Relaxed surfaces of La3B2N4 (Immm)

Miller indices refer to the conventional cell with roughly a = 3.6 Å, b = 6.4 Å, c = 11.0 Å. A slab's termination, or an adsorbate's site, needn't be the most stable one. Unless it was free, the lattice is the bulk crystal's, which may come from another functional.

A (100) slab (12 B, 18 La and 24 N atoms), relaxed in r2SCAN:
54
Lattice="6.4179 0 0 0 11.0029 0 0 0 24.7196" pbc="T T F"
La 0 3.117 7.741
La 0 7.886 7.741
B 1.674 0 7.754
B 4.744 0 7.754
N 1.562 1.319 7.954
N 4.855 1.319 7.954
La 3.209 5.501 8.047
N 1.562 9.684 7.954
N 4.855 9.684 7.954
N 1.632 4.206 9.435
N 4.786 4.206 9.435
B 0.872 5.501 9.439
B 5.546 5.501 9.439
N 1.632 6.797 9.435
N 4.786 6.797 9.435
La 3.209 2.179 9.603
La 3.209 8.824 9.603
La 0 0 9.862
La 0 3.314 11.408
La 0 7.689 11.408
B 2.311 0 11.521
B 4.107 0 11.521
N 1.573 1.292 11.534
N 4.845 1.292 11.534
La 3.209 5.501 11.463
N 1.573 9.711 11.534
N 4.845 9.711 11.534
N 1.636 4.21 13.185
N 4.782 4.21 13.185
B 0.898 5.501 13.199
B 5.52 5.501 13.199
N 1.636 6.793 13.185
N 4.782 6.793 13.185
La 0 0 13.257
La 3.209 2.188 13.312
La 3.209 8.815 13.312
La 3.209 5.501 14.858
La 0 3.322 15.116
La 0 7.681 15.116
B 2.337 0 15.28
B 4.081 0 15.28
N 1.577 1.296 15.284
N 4.841 1.296 15.284
N 1.577 9.707 15.284
N 4.841 9.707 15.284
La 0 0 16.672
N 1.647 4.182 16.765
N 4.771 4.182 16.765
N 1.647 6.821 16.765
N 4.771 6.821 16.765
La 3.209 2.385 16.979
B 1.535 5.501 16.965
B 4.883 5.501 16.965
La 3.209 8.618 16.979
